Relaxed structures: Pnma YF3(010) on F-43m GaSb(110)

1 cell of YF3(010) on 1 of GaSb(110), with [001] along [1-10]; the film is strained by −0.4% and −4.1% in the plane and +2.0% along its normal. The learned potential PET-MAD placed the film on the substrate, for up to three pairs of terminations. DFT then relaxed up to 6 Å on each side of the interface, with the rest of the substrate held and the rest of the film rigid, and the same atoms of each slab alone.

The strained slab of Pnma YF3(010) alone (36 F and 12 Y atoms), relaxed in r2SCAN+rVV10:
48
Lattice="4.3202 0 0 0 6.1097 0 0 0 33.6" pbc="T T F"
F 0.237 2.921 6.785
F 3.558 5.976 6.785
F 1.255 0.726 8.022
F 2.541 3.781 8.023
Y 3.298 1.625 8.072
Y 0.497 4.68 8.072
F 0.259 2.881 9.409
F 3.536 5.935 9.408
F 2.439 1.871 10.249
F 1.361 4.925 10.249
Y 2.72 0.06 11.57
F 0.444 0.966 11.576
Y 1.078 3.115 11.57
F 3.354 4.02 11.575
F 2.453 1.88 12.873
F 1.346 4.934 12.873
F 0.294 2.885 13.753
F 3.507 5.939 13.752
F 1.19 0.747 15.055
Y 3.234 1.654 15.056
F 2.61 3.801 15.056
Y 0.569 4.71 15.057
F 0.292 2.884 16.361
F 3.509 5.939 16.362
F 2.451 1.877 17.238
F 1.346 4.933 17.239
Y 2.726 0.053 18.543
F 0.45 0.961 18.543
Y 1.071 3.109 18.543
F 3.348 4.016 18.543
F 2.453 1.88 19.847
F 1.346 4.934 19.846
F 0.294 2.885 20.727
F 3.507 5.939 20.726
F 1.191 0.745 22.029
Y 3.233 1.65 22.039
F 2.61 3.8 22.029
Y 0.566 4.705 22.04
F 0.283 2.89 23.354
F 3.518 5.947 23.354
F 2.424 1.881 24.203
F 1.377 4.936 24.203
Y 2.664 0.079 25.544
Y 1.134 3.135 25.542
F 0.388 0.976 25.592
F 3.412 4.032 25.592
F 2.403 1.836 26.84
F 1.395 4.89 26.84
